Relaxed point defects in Ag2HgSnTe2Se2 (C2)

Each is one defect in a periodic cell, named by the atoms that it adds and removes. Nearby atoms may have rearranged, and its site needn't be the most stable one. Unless it was free, the lattice is the bulk crystal's, which may come from another functional.

One Se vacancy (Ag12Hg6Se11Sn6Te12, charge -2), relaxed in r2SCAN+rVV10:
47
Lattice="-4.243 9.314 -5.6237 4.243 9.314 5.6237 5.4259 0 -11.124" pbc="T T T"
Ag 2.684 5.919 -12.571
Ag 2.975 12.53 -12.562
Te 0.711 7.863 -12.14
Hg 5.336 9.434 -11.126
Hg 5.324 15.851 -10.964
Te 3.569 4.455 -10.443
Te 3.062 10.92 -10.368
Ag 0.998 9.024 -9.703
Se -0.886 10.84 -9.211
Se 6.122 13.958 -9.133
Se 6.024 7.783 -9.038
Sn 4.209 0.588 -8.517
Sn 3.983 6.294 -8.47
Sn 4.045 12.652 -8.379
Se 2.002 7.736 -7.655
Se 2.008 14.014 -7.616
Ag -0.15 12.497 -7.304
Ag -0.094 6.174 -7.135
Ag 7.134 9.179 -7.101
Te 4.845 4.596 -6.41
Te 5.048 10.999 -6.367
Te -2.076 7.984 -6.313
Hg 2.494 3.131 -5.721
Hg 2.813 9.478 -5.667
Hg 2.749 15.81 -5.583
Te 0.593 11.088 -4.972
Te 0.362 4.741 -4.839
Te 7.272 7.901 -4.676
Ag 5.321 5.954 -4.085
Ag -1.248 9.306 -4.057
Hg -2.992 11.681 -4.135
Ag 5.53 12.419 -4.009
Se 3.342 7.712 -3.638
Se 3.447 14.017 -3.55
Sn 1.239 0.286 -2.805
Sn 1.308 6.382 -2.781
Sn 1.397 12.671 -2.798
Se -0.799 7.739 -2.066
Se -0.554 14.181 -2.084
Se 6.072 10.755 -2.04
Ag 4.187 8.999 -1.547
Te 1.94 4.618 -0.775
Te 2.193 10.888 -0.79
Te 4.626 7.781 0.856
Ag 2.492 6.035 1.474
Ag 2.661 12.151 1.616
Se 3.59 10.98 3.736

One Se vacancy (Ag12Hg6Se11Sn6Te12, charge -1, atomic moments summing to 0.7 μB), relaxed in r2SCAN+rVV10:
47
Lattice="-4.243 9.314 -5.6237 4.243 9.314 5.6237 5.4259 0 -11.124" pbc="T T T"
Hg 2.229 11.6 -15.292
Ag 2.695 5.95 -12.597
Ag 2.974 12.522 -12.612
Te 0.709 7.846 -12.11
Hg 5.367 9.433 -11.12
Hg 5.335 15.751 -10.997
Te 3.585 4.487 -10.466
Te 3.083 10.93 -10.398
Ag 1.039 9.06 -9.7
Se -0.895 10.819 -9.202
Se 6.096 13.93 -9.104
Se 6.052 7.8 -9.037
Sn 4.214 0.455 -8.516
Sn 4 6.319 -8.481
Sn 4.02 12.62 -8.353
Se 2.004 7.734 -7.667
Se 1.994 14.031 -7.609
Ag -0.125 12.478 -7.326
Ag -0.105 6.205 -7.135
Ag 7.114 9.235 -7.1
Te 4.879 4.622 -6.423
Te -2.101 7.976 -6.284
Te 4.987 10.968 -6.317
Hg 2.551 3.165 -5.662
Hg 2.773 9.397 -5.605
Hg 2.732 15.79 -5.547
Te 0.561 11.078 -4.966
Te 0.368 4.734 -4.856
Te 7.295 7.867 -4.725
Ag 5.332 5.955 -4.083
Ag -1.315 9.347 -4.035
Ag 5.566 12.446 -4.014
Se 3.335 7.649 -3.558
Se 3.462 14.026 -3.549
Sn 1.223 0.285 -2.775
Sn 1.4 12.676 -2.82
Sn 1.269 6.315 -2.734
Se -0.577 14.178 -2.163
Se -0.789 7.753 -2.063
Se 6.174 10.796 -2.054
Ag 4.208 9.119 -1.61
Te 2.2 10.929 -0.788
Te 1.952 4.544 -0.72
Te 4.649 7.863 0.794
Ag 2.551 6.129 1.39
Ag 2.673 12.172 1.635
Se 3.593 11.007 3.765

One Te vacancy (Ag12Hg6Se12Sn6Te11, charge -2), relaxed in r2SCAN+rVV10:
47
Lattice="-4.243 9.314 -5.6237 4.243 9.314 5.6237 5.4259 0 -11.124" pbc="T T T"
Se 1.701 10.967 -14.674
Ag 2.751 5.98 -12.837
Ag 2.734 12.17 -12.629
Te 0.742 7.804 -12.009
Hg 5.264 3.382 -11.212
Hg 5.395 9.374 -11.087
Hg 5.382 15.676 -11.094
Te 3.06 4.826 -10.357
Te 3.089 10.827 -10.3
Ag 0.819 9.169 -9.599
Se -1.009 10.972 -9.316
Se 6.151 13.85 -9.205
Se 5.99 7.682 -9.106
Sn 4.08 12.578 -8.351
Sn 3.91 0.223 -8.317
Sn 4.106 6.146 -7.985
Se 1.921 7.703 -7.758
Se 2.037 13.871 -7.472
Ag 6.887 9.181 -7.209
Ag -0.074 12.188 -7.235
Ag -0.014 6.001 -7.022
Te -2.032 7.832 -6.349
Te 4.888 10.921 -6.273
Hg 2.561 9.368 -5.816
Hg 4.722 4.102 -5.507
Hg 2.751 15.688 -5.441
Te 0.893 4.545 -4.916
Te 7.334 7.839 -4.807
Te 0.389 10.918 -4.823
Ag -1.746 9.274 -3.998
Ag 5.465 12.204 -3.886
Ag 5.419 6.181 -3.659
Se 3.345 7.764 -3.604
Se 3.371 13.897 -3.458
Sn 1.301 6.337 -2.907
Sn 1.364 0.216 -2.801
Sn 1.275 12.58 -2.769
Se -0.72 7.727 -2.12
Se -0.814 13.944 -2.033
Se 6.296 10.963 -1.774
Ag 4.356 9.184 -1.633
Te 2.21 4.74 -0.792
Te 2.216 10.874 -0.769
Te 4.664 7.819 0.795
Ag 2.962 12.34 1.473
Ag 2.584 6.083 1.586
Se 3.506 10.835 3.577

One Te vacancy (Ag12Hg6Se12Sn6Te11, charge -1, atomic moments summing to 0.7 μB), relaxed in r2SCAN+rVV10:
47
Lattice="-4.243 9.314 -5.6237 4.243 9.314 5.6237 5.4259 0 -11.124" pbc="T T T"
Se 1.688 10.931 -14.66
Ag 2.705 6.06 -12.873
Ag 2.665 12.221 -12.651
Te 0.692 7.797 -11.974
Hg 5.304 3.343 -11.194
Hg 5.359 9.381 -11.058
Hg 5.411 15.659 -11.081
Te 3.086 4.83 -10.394
Te 3.06 10.87 -10.33
Ag 0.866 9.2 -9.593
Se -1 10.961 -9.326
Se 6.165 13.829 -9.182
Se 6.038 7.658 -9.071
Sn 4.083 12.57 -8.338
Sn 4.082 6.192 -8.09
Se 1.973 7.733 -7.734
Se 2.017 13.854 -7.51
Ag 6.909 9.194 -7.187
Ag -0.077 12.16 -7.239
Ag 0.027 6.031 -7.025
Te -2.017 7.83 -6.349
Te 4.907 10.92 -6.259
Hg 4.535 4.184 -5.69
Hg 2.586 9.389 -5.726
Hg 2.714 15.641 -5.431
Te 0.908 4.543 -4.922
Te 7.346 7.813 -4.809
Te 0.38 10.911 -4.819
Ag -1.742 9.258 -3.987
Ag 5.486 12.245 -3.889
Ag 5.406 6.147 -3.704
Se 3.348 7.735 -3.589
Se 3.37 13.895 -3.437
Sn 1.293 6.321 -2.882
Sn 1.367 0.213 -2.795
Sn 1.282 12.554 -2.751
Sn 8.129 9.509 -2.69
Se -0.714 7.733 -2.091
Se -0.801 13.921 -2.007
Se 6.296 10.972 -1.781
Ag 4.351 9.203 -1.647
Te 2.223 4.722 -0.773
Te 2.207 10.846 -0.74
Te 4.659 7.835 0.786
Ag 2.982 12.342 1.467
Ag 2.66 6.062 1.595
Se 3.512 10.841 3.574

One Ag vacancy (Ag11Hg6Se12Sn6Te12, charge -1), loosely relaxed in r2SCAN+rVV10:
47
Lattice="-4.243 9.314 -5.6237 4.243 9.314 5.6237 5.4259 0 -11.124" pbc="T T T"
Se 1.987 10.694 -14.805
Ag 2.913 6.136 -12.77
Ag 2.748 12.191 -12.839
Te 0.744 7.817 -11.98
Hg 5.454 3.222 -10.999
Te 3.17 4.751 -10.4
Te 3.173 10.927 -10.403
Ag 1.154 9.122 -9.587
Se -0.81 10.869 -9.154
Se 6.107 7.777 -9.133
Se 6.116 13.998 -9.087
Sn 4.099 0.229 -8.378
Sn 4.077 12.622 -8.371
Sn 4.061 6.438 -8.348
Se 1.977 7.709 -7.559
Se 1.991 13.895 -7.563
Ag -0.208 6.159 -7.105
Ag 7.014 9.147 -7.082
Ag 0.123 12.091 -7.006
Te 5.029 4.718 -6.372
Te 4.911 10.896 -6.325
Te -1.908 8.122 -6.173
Hg 2.751 3.301 -5.557
Hg 2.565 9.564 -5.558
Hg 2.714 15.707 -5.577
Te 0.468 4.721 -4.82
Te 7.423 7.787 -4.729
Te 0.263 10.8 -4.621
Ag 5.381 5.998 -3.957
Ag 5.383 12.265 -3.984
Se 3.415 7.728 -3.576
Se 3.392 13.976 -3.524
Sn 1.385 0.2 -2.763
Sn 1.362 6.409 -2.755
Sn 1.326 12.616 -2.816
Se -0.682 7.863 -2.304
Se 6.276 10.861 -1.965
Se -0.674 13.989 -1.964
Ag 4.275 9.14 -1.562
Te 2.289 4.67 -0.767
Te 2.265 10.951 -0.769
Hg -0.031 9.405 -0.169
Hg 0.14 15.802 -0.037
Te 4.683 7.828 0.84
Ag 2.643 6.015 1.61
Ag 2.655 12.28 1.599
Se 3.559 10.865 3.592

One Hg vacancy (Ag12Hg5Se12Sn6Te12, charge -2), relaxed in r2SCAN+rVV10:
47
Lattice="-4.243 9.314 -5.6237 4.243 9.314 5.6237 5.4259 0 -11.124" pbc="T T T"
Se 1.783 10.96 -14.879
Ag 2.725 12.173 -12.802
Ag 2.836 5.945 -12.63
Te 0.775 7.777 -11.965
Te 3.496 4.58 -10.383
Te 3.157 10.957 -10.362
Ag 1.121 9.138 -9.604
Se -0.855 10.844 -9.168
Se 6.112 7.774 -9.053
Se 6.149 13.959 -9.103
Sn 4.014 6.393 -8.411
Sn 4.151 0.24 -8.339
Sn 4.079 12.646 -8.325
Se 2.008 7.772 -7.561
Se 1.987 13.926 -7.545
Ag 0.038 6.014 -7.187
Ag 7.147 9.213 -7.126
Ag -0.138 12.361 -7.128
Te -1.963 7.851 -6.408
Te 4.991 4.749 -6.345
Te 5.013 10.941 -6.32
Hg 2.715 3.304 -5.564
Hg 2.712 9.551 -5.563
Hg 2.712 15.726 -5.562
Te 0.439 4.749 -4.786
Te 0.412 10.939 -4.803
Te 7.393 7.847 -4.713
Ag -1.722 9.21 -3.99
Ag 5.579 12.362 -3.997
Ag 5.38 6.017 -3.943
Se 3.416 7.774 -3.561
Se 3.444 13.922 -3.585
Sn 1.277 0.239 -2.785
Sn 1.35 12.647 -2.802
Sn 1.413 6.391 -2.715
Se -0.686 7.768 -2.069
Se 6.282 10.843 -1.957
Se -0.718 13.964 -2.028
Ag 4.307 9.136 -1.516
Te 2.269 10.956 -0.764
Te 1.942 4.581 -0.748
Hg 0 9.448 -0.002
Hg 0.002 15.734 -0.001
Te 4.651 7.776 0.844
Ag 2.577 5.949 1.5
Ag 2.712 12.169 1.674
Se 3.643 10.961 3.756

One Hg vacancy (Ag12Hg5Se12Sn6Te12, charge -1, atomic moments summing to 0.7 μB), relaxed in r2SCAN+rVV10:
47
Lattice="-4.243 9.314 -5.6237 4.243 9.314 5.6237 5.4259 0 -11.124" pbc="T T T"
Se 1.797 10.975 -14.869
Ag 2.728 12.229 -12.808
Ag 2.792 5.99 -12.57
Te 0.755 7.81 -11.918
Te 3.572 4.524 -10.43
Te 3.171 10.972 -10.384
Ag 1.133 9.21 -9.575
Se 6.142 7.762 -9.061
Se -0.885 10.85 -9.143
Se 6.118 13.966 -9.046
Sn 4.176 0.219 -8.363
Sn 4.059 6.358 -8.42
Sn 4.048 12.627 -8.308
Se 2.028 7.736 -7.614
Se 1.946 13.929 -7.552
Ag 0.006 6.069 -7.181
Ag 7.127 9.245 -7.139
Ag -0.166 12.351 -7.11
Te -1.987 7.854 -6.381
Te 4.99 4.744 -6.317
Te 4.987 10.917 -6.303
Hg 2.714 3.283 -5.563
Hg 2.713 9.446 -5.563
Hg 2.715 15.682 -5.563
Te 0.437 4.744 -4.81
Te 0.44 10.917 -4.822
Te 7.415 7.853 -4.743
Ag -1.698 9.244 -3.984
Ag 5.595 12.351 -4.016
Ag 5.417 6.069 -3.946
Se 3.482 13.928 -3.575
Se 3.398 7.737 -3.51
Sn 1.252 0.22 -2.763
Sn 1.379 12.627 -2.817
Sn 1.368 6.357 -2.706
Se -0.715 7.76 -2.063
Se -0.689 13.967 -2.08
Se 6.314 10.85 -1.982
Ag 4.297 9.21 -1.55
Te 1.857 4.524 -0.696
Te 2.256 10.972 -0.742
Hg 0 9.431 -0.001
Hg 0.001 15.663 0
Te 4.673 7.81 0.793
Ag 2.635 5.991 1.444
Ag 2.702 12.227 1.681
Se 3.631 10.975 3.743

One Sn vacancy (Ag12Hg6Se12Sn5Te12, charge -4), relaxed in r2SCAN+rVV10:
47
Lattice="-4.243 9.314 -5.6237 4.243 9.314 5.6237 5.4259 0 -11.124" pbc="T T T"
Se 1.689 10.663 -14.524
Ag 2.765 12.209 -12.812
Ag 2.497 6.156 -12.632
Te 0.655 8.141 -12.266
Hg 5.339 9.505 -11.132
Hg 5.185 15.886 -11.077
Hg 5.577 3.062 -10.751
Te 3.212 4.702 -10.395
Te 3.075 10.942 -10.337
Ag 1.044 8.994 -9.733
Se -0.849 10.852 -9.205
Se 6.107 7.774 -9.069
Se 6.134 13.985 -9.118
Sn 4.071 6.373 -8.342
Sn 4.069 12.654 -8.343
Se 2.032 7.772 -7.619
Se 2.006 13.988 -7.57
Ag 0.046 6.03 -7.178
Ag 0.039 12.237 -7.173
Ag 7.084 8.994 -6.95
Te -1.981 7.822 -6.381
Te 4.932 4.697 -6.297
Te 5.062 10.944 -6.346
Hg 2.564 3.069 -5.941
Hg 2.798 9.502 -5.555
Hg 2.961 15.879 -5.606
Te 0.489 4.719 -4.794
Te 0.473 10.89 -4.794
Te 7.485 8.141 -4.419
Ag 5.645 6.151 -4.063
Ag -1.698 9.226 -3.981
Ag 5.401 12.212 -3.874
Se 3.396 13.965 -3.594
Se 3.464 7.718 -3.543
Sn 1.357 0.207 -2.782
Sn 1.357 6.449 -2.782
Sn 1.358 12.634 -2.782
Se 6.447 10.658 -2.154
Se -0.748 7.721 -2.023
Se -0.676 13.972 -1.97
Ag 4.402 9.223 -1.581
Te 2.223 4.718 -0.77
Te 2.24 10.891 -0.766
Te 4.699 7.818 0.819
Ag 2.665 6.032 1.611
Ag 2.678 12.237 1.613
Se 3.56 10.848 3.644

One Sn vacancy (Ag12Hg6Se12Sn5Te12, charge -3, atomic moments summing to 0.7 μB), relaxed in r2SCAN+rVV10:
47
Lattice="-4.243 9.314 -5.6237 4.243 9.314 5.6237 5.4259 0 -11.124" pbc="T T T"
Se 1.678 10.685 -14.512
Ag 2.747 12.235 -12.79
Ag 2.474 6.198 -12.622
Te 0.587 8.159 -12.308
Hg 5.384 9.469 -11.142
Hg 5.192 15.846 -11.086
Hg 5.554 3.053 -10.783
Te 3.205 4.717 -10.406
Te 3.102 10.909 -10.366
Ag 1.047 8.993 -9.755
Se -0.847 10.826 -9.205
Se 6.125 7.762 -9.052
Se 6.123 13.991 -9.086
Sn 4.069 6.38 -8.344
Sn 4.07 12.61 -8.345
Se 2.015 7.762 -7.634
Se 2.019 13.993 -7.605
Ag 0.061 12.256 -7.213
Ag 0.021 6.043 -7.14
Ag 7.091 8.992 -6.931
Te -1.99 7.829 -6.353
Te 4.941 4.712 -6.289
Te 5.039 10.911 -6.323
Hg 2.592 3.055 -5.906
Hg 2.95 15.841 -5.595
Hg 2.757 9.471 -5.545
Te 0.498 4.685 -4.795
Te 0.458 10.917 -4.81
Te 7.551 8.162 -4.377
Ag 5.665 6.196 -4.073
Ag -1.692 9.266 -3.969
Ag 5.41 12.237 -3.901
Se 3.405 13.973 -3.575
Se 3.458 7.716 -3.527
Sn 1.357 0.178 -2.782
Sn 1.356 6.422 -2.782
Sn 1.359 12.637 -2.78
Se 6.45 10.681 -2.169
Se -0.746 7.72 -2.04
Se -0.684 13.977 -1.984
Ag 4.399 9.252 -1.59
Te 2.218 4.687 -0.77
Te 2.259 10.914 -0.752
Te 4.703 7.821 0.797
Ag 2.687 6.039 1.579
Ag 2.658 12.255 1.65
Se 3.561 10.825 3.644

One interstitial Se atom (Ag12Hg6Se13Sn6Te12, charge -2), loosely relaxed in r2SCAN+rVV10:
49
Lattice="-4.243 9.314 -5.6237 4.243 9.314 5.6237 5.4259 0 -11.124" pbc="T T T"
Se 1.932 10.397 -14.551
Sn -0.226 9.24 -13.71
Ag 2.896 5.978 -12.912
Ag 2.594 12.184 -12.776
Te 0.851 7.637 -11.694
Hg 5.044 15.823 -11.242
Hg 4.999 2.342 -10.891
Hg 5.643 9.382 -10.819
Te 4.287 4.996 -10.738
Te 3.278 10.917 -10.376
Ag 1.345 9.242 -9.427
Se -0.93 10.748 -9.311
Se 2.321 5.817 -9.17
Se 5.958 14.029 -9.207
Se 6.176 7.555 -9.069
Sn 4.045 12.606 -8.294
Se 2.002 13.908 -7.491
Sn 3.88 7.271 -7.437
Ag -0.112 12.332 -7.401
Ag 0.077 6.023 -7.336
Ag 6.83 9.138 -7.144
Se 1.242 8.346 -7.04
Te -2.198 7.625 -6.477
Te 4.897 4.663 -6.399
Te 5.059 11.102 -6.156
Hg 2.647 3.371 -5.499
Hg 2.708 9.807 -5.25
Hg 2.78 15.513 -5.31
Te 0.301 11.195 -4.853
Te 0.358 4.818 -4.84
Te 7.127 7.9 -4.643
Ag -1.313 9.025 -4.301
Ag 6.423 12.533 -4.177
Ag 5.385 5.788 -3.99
Se 3.446 7.716 -3.558
Se 3.401 13.675 -3.502
Sn 1.344 6.452 -2.794
Sn 1.168 12.698 -2.708
Se -0.618 7.899 -2.069
Se 6.377 10.95 -2.074
Se -0.95 13.999 -2.084
Ag 4.32 9.363 -1.715
Te 1.997 4.558 -0.885
Te 2.244 11 -0.763
Te 4.726 7.792 0.566
Ag 2.745 5.986 1.319
Ag 2.601 12.413 1.617
Sn 5.562 9.356 2.716
Se 3.48 10.708 3.407

One interstitial Se atom (Ag12Hg6Se13Sn6Te12, charge -1, atomic moments summing to 0.7 μB), loosely relaxed in r2SCAN+rVV10:
49
Lattice="-4.243 9.314 -5.6237 4.243 9.314 5.6237 5.4259 0 -11.124" pbc="T T T"
Se 1.941 10.433 -14.509
Sn -0.204 9.241 -13.688
Ag 2.897 6.038 -12.963
Ag 2.676 12.217 -12.764
Te 0.833 7.603 -11.695
Hg 5.147 15.79 -11.168
Hg 5.011 2.298 -10.883
Hg 5.503 9.454 -10.874
Te 4.318 4.954 -10.832
Te 3.16 10.951 -10.339
Ag 1.234 9.183 -9.426
Se 2.28 5.685 -9.298
Se -0.931 10.771 -9.255
Se 5.987 13.994 -9.209
Se 6.064 7.6 -9.092
Sn 4.019 12.642 -8.293
Sn 3.856 6.999 -7.608
Se 1.969 13.935 -7.498
Ag 0.075 6.038 -7.345
Ag -0.137 12.344 -7.333
Ag 6.788 9.13 -7.161
Se 1.534 8.244 -7.052
Te -2.138 7.664 -6.505
Te 4.915 4.643 -6.314
Te 5.066 11.119 -6.183
Hg 2.616 3.358 -5.471
Hg 2.729 15.515 -5.318
Hg 2.759 9.875 -5.178
Te 0.359 4.843 -4.841
Te 0.321 11.18 -4.832
Te 7.218 7.927 -4.669
Ag -1.346 9.045 -4.305
Ag 6.46 12.405 -4.18
Ag 5.426 5.91 -3.972
Se 3.467 7.752 -3.546
Se 3.383 13.69 -3.505
Sn 1.362 6.484 -2.801
Sn 1.168 12.716 -2.694
Se -0.616 7.919 -2.084
Se -0.922 14.055 -2.076
Se 6.396 10.934 -2.028
Ag 4.316 9.383 -1.688
Te 1.971 4.598 -0.87
Te 2.199 10.981 -0.76
Te 4.686 7.808 0.584
Ag 2.695 6.022 1.344
Ag 2.647 12.382 1.592
Sn 5.539 9.377 2.716
Se 3.452 10.693 3.413

One interstitial Te atom (Ag12Hg6Se12Sn6Te13, charge -2), loosely relaxed in r2SCAN+rVV10:
49
Lattice="-4.243 9.314 -5.6237 4.243 9.314 5.6237 5.4259 0 -11.124" pbc="T T T"
Se 1.975 10.337 -14.537
Sn -0.266 9.308 -13.685
Ag 2.651 6.18 -13.012
Ag 2.612 12.078 -12.699
Te 0.813 7.756 -11.617
Hg 4.922 15.837 -11.306
Te 4.184 4.99 -10.989
Hg 5.171 2.439 -10.802
Hg 5.634 9.279 -10.805
Te 3.271 10.821 -10.304
Se -0.957 10.705 -9.44
Se 5.96 14.029 -9.301
Te 2.28 5.942 -9.124
Ag 1.35 9.309 -9.115
Se 6.28 7.496 -9.037
Sn 4.092 12.603 -8.321
Ag -0.054 12.31 -7.608
Se 2.059 13.879 -7.469
Sn 4.076 7.355 -7.311
Ag -0.147 5.957 -7.233
Ag 6.997 9.106 -7.129
Se 1.22 8.194 -6.846
Te -2.3 7.65 -6.479
Te 4.982 4.683 -6.363
Te 5.093 11.057 -6.214
Hg 2.645 3.468 -5.586
Hg 2.729 9.834 -5.262
Hg 2.8 15.508 -5.273
Te 0.306 11.242 -4.95
Te 0.334 4.763 -4.781
Te 7.064 7.918 -4.59
Ag -1.183 9.023 -4.366
Ag 6.474 12.556 -4.311
Ag 5.315 5.775 -3.896
Se 3.424 7.734 -3.521
Se 3.364 13.632 -3.485
Sn 1.34 6.433 -2.77
Sn 1.122 12.65 -2.724
Se -0.636 7.885 -2.081
Se 6.342 11.057 -2.14
Se -0.993 13.955 -2.103
Ag 4.347 9.423 -1.719
Te 2.101 4.505 -0.936
Te 2.187 10.95 -0.774
Te 4.735 7.799 0.53
Ag 2.82 5.924 1.26
Ag 2.547 12.336 1.614
Sn 5.534 9.374 2.684
Se 3.532 10.777 3.469

One interstitial Ag atom (Ag13Hg6Se12Sn6Te12, charge +1), relaxed in r2SCAN+rVV10:
49
Lattice="-4.243 9.314 -5.6237 4.243 9.314 5.6237 5.4259 0 -11.124" pbc="T T T"
Se 1.861 10.827 -14.846
Ag 2.67 5.998 -12.75
Ag 2.595 12.125 -12.763
Te 0.782 7.878 -11.944
Hg 5.452 9.474 -11.05
Hg 5.417 15.788 -11
Te 3.131 4.739 -10.35
Te 3.174 10.939 -10.36
Ag 1.205 9.152 -9.532
Se -0.799 10.892 -9.245
Se 6.145 13.932 -9.154
Se 6.178 7.677 -9.123
Sn 4.07 0.239 -8.345
Sn 4.071 6.433 -8.346
Sn 4.069 12.653 -8.346
Se 1.962 7.671 -7.564
Se 1.993 13.934 -7.539
Ag -0.159 6.014 -7.279
Ag 6.934 9.158 -7.151
Ag -0.039 12.249 -7.196
Te 5.012 4.741 -6.342
Te -1.957 7.998 -6.329
Te 4.964 10.944 -6.328
Hg 2.718 15.79 -5.693
Hg 2.702 3.42 -5.556
Hg 2.686 9.475 -5.645
Te 0.402 10.881 -4.853
Te 0.398 4.796 -4.834
Te 7.355 7.877 -4.744
Ag 5.46 5.999 -3.94
Ag 5.545 12.13 -3.925
Ag -1.502 9.182 -3.781
Se 3.41 7.677 -3.669
Se 3.404 13.815 -3.676
Sn 1.356 0.378 -2.784
Sn 1.357 6.437 -2.783
Sn 1.358 12.464 -2.783
Ag 1.354 15.557 -2.78
Se -0.7 7.673 -1.895
Se -0.692 13.81 -1.889
Ag 4.215 9.18 -1.778
Se 6.277 10.826 -1.845
Te 2.321 4.799 -0.733
Te 2.307 10.882 -0.716
Hg 0.017 3.422 -0.015
Te 4.666 7.995 0.767
Ag 2.754 12.25 1.625
Ag 2.867 6.011 1.719
Se 3.512 10.895 3.678

One interstitial Hg atom (Ag12Hg7Se12Sn6Te12, charge +2), loosely relaxed in r2SCAN+rVV10:
49
Lattice="-4.243 9.314 -5.6237 4.243 9.314 5.6237 5.4259 0 -11.124" pbc="T T T"
Se 1.862 10.755 -14.849
Ag 2.684 12.162 -12.856
Ag 2.744 5.973 -12.605
Te 0.76 7.858 -11.938
Ag 0.73 10.698 -11.343
Hg 5.399 15.686 -11.127
Te 3.551 11.042 -10.426
Te 3.098 4.57 -10.305
Hg 1.911 9.178 -9.213
Se 6.127 7.623 -9.085
Se -0.773 10.782 -9.072
Se 6.126 13.992 -9.053
Sn 4.038 0.139 -8.452
Sn 4.118 6.226 -8.335
Sn 4.115 12.701 -8.175
Se 2.042 13.966 -7.436
Se 2.064 7.507 -7.335
Ag -0.084 5.913 -7.249
Ag 7.147 9.028 -7.159
Ag 0.139 12.194 -7.096
Te -1.978 7.748 -6.391
Te 5.071 10.796 -6.376
Te 4.979 4.6 -6.238
Hg 2.6 3.217 -5.525
Hg 2.722 15.804 -5.424
Hg 2.81 9.592 -5.314
Te 0.391 4.69 -4.815
Te 7.315 7.725 -4.772
Te 0.406 10.831 -4.75
Ag -1.587 9.025 -3.998
Ag 5.33 12.045 -3.953
Ag 5.408 5.902 -3.877
Se 3.398 13.831 -3.64
Se 3.441 7.642 -3.543
Sn 1.349 0.124 -2.784
Sn 1.375 6.33 -2.788
Sn 1.332 12.569 -2.786
Se -0.706 7.629 -2.012
Se -0.724 13.854 -1.961
Se 6.243 10.73 -1.923
Ag 4.251 9.026 -1.523
Te 2.309 4.641 -0.786
Te 2.374 10.956 -0.759
Hg -0.011 3.296 -0.06
Hg 0.34 9.201 -0.138
Te 4.598 7.754 0.871
Ag 2.636 5.868 1.63
Ag 2.615 12.248 1.645
Se 3.573 10.822 3.586

One interstitial Sn atom (Ag12Hg6Se12Sn7Te12, charge +4), loosely relaxed in r2SCAN+rVV10:
49
Lattice="-4.243 9.314 -5.6237 4.243 9.314 5.6237 5.4259 0 -11.124" pbc="T T T"
Se 2.045 10.908 -14.837
Ag 3 12.282 -12.859
Ag 2.886 5.799 -12.577
Te 0.625 7.762 -12.021
Te 3.13 10.977 -10.472
Te 3.081 4.582 -10.188
Ag 1.112 9.265 -9.611
Se 6.234 7.708 -9.266
Se -1.097 10.925 -9.104
Se 6.02 14.078 -9.021
Sn 4.272 0.185 -8.682
Sn 4.146 6.484 -8.433
Sn 4.068 12.546 -8.381
Se 1.967 13.96 -7.836
Se 2.11 7.843 -7.657
Ag 7.043 8.967 -7.185
Ag 0.318 6.121 -7.023
Ag 0.303 12.168 -7.03
Te 5.176 4.757 -6.461
Te 5.031 10.819 -6.413
Te -1.897 7.722 -6.327
Sn 2.713 0.069 -5.564
Hg 2.71 4.173 -5.573
Hg 2.714 9.556 -5.562
Hg 2.711 14.967 -5.564
Te 7.323 7.722 -4.797
Te 0.245 4.754 -4.667
Te 0.395 10.819 -4.713
Ag 5.109 6.12 -4.101
Ag 5.119 12.169 -4.096
Ag -1.621 8.971 -3.94
Se 3.316 7.842 -3.469
Se 3.457 13.962 -3.291
Sn 1.28 6.482 -2.696
Sn 1.357 12.547 -2.746
Sn 1.155 0.185 -2.445
Se -0.596 14.078 -2.107
Se 6.521 10.924 -2.024
Se -0.808 7.707 -1.863
Ag 4.31 9.264 -1.513
Te 2.342 4.581 -0.939
Te 2.295 10.978 -0.655
Hg -0.002 3.451 -0.003
Hg -0.001 9.54 -0.003
Hg -0.001 15.731 -0.002
Te 4.801 7.761 0.895
Ag 2.539 5.799 1.449
Ag 2.421 12.279 1.736
Se 3.379 10.903 3.711

One interstitial Sn atom (Ag12Hg6Se12Sn7Te12, charge +2), relaxed in r2SCAN+rVV10:
49
Lattice="-4.243 9.314 -5.6237 4.243 9.314 5.6237 5.4259 0 -11.124" pbc="T T T"
Se 1.905 10.923 -14.823
Ag 2.675 6.014 -12.826
Ag 2.761 12.168 -12.728
Te 0.82 7.937 -12.049
Hg 5.331 15.811 -11.206
Te 3.283 4.823 -10.423
Te 3.104 10.925 -10.331
Ag 1.249 8.97 -9.551
Se 6.341 7.923 -9.23
Se -0.716 10.756 -9.168
Se 6.08 13.997 -9.226
Sn 4.356 6.578 -8.472
Sn 4.105 0.286 -8.45
Sn 4.052 12.689 -8.382
Sn 1.634 4.812 -7.658
Se 2.156 7.644 -7.549
Se 1.993 13.953 -7.533
Ag 0.001 12.227 -7.169
Ag 7.183 9.088 -7.062
Ag -0.885 5.844 -6.881
Te 5.063 10.904 -6.48
Te 5.056 4.758 -6.431
Te -2.1 8.105 -6.236
Hg 2.683 15.988 -5.88
Hg 2.817 9.601 -5.506
Hg 2.857 3.199 -5.354
Te 0.452 10.91 -4.832
Te 0.411 4.68 -4.659
Te 7.289 7.816 -4.685
Ag 5.228 12.182 -4.118
Ag 5.309 5.894 -3.97
Ag -1.483 9.242 -3.748
Se 3.322 14.071 -3.665
Se 3.444 7.746 -3.608
Sn 1.346 0.241 -2.857
Sn 1.368 6.529 -2.751
Sn 1.331 12.63 -2.836
Se 6.278 10.907 -2.014
Se -0.702 13.925 -1.981
Se -0.703 7.725 -1.86
Ag 4.379 9.108 -1.607
Te 2.367 10.95 -0.887
Te 2.349 4.788 -0.806
Hg 0.105 3.306 -0.118
Hg 0.012 9.721 -0.086
Te 4.65 7.83 0.804
Ag 2.483 12.18 1.528
Ag 2.697 5.97 1.631
Se 3.562 10.917 3.521
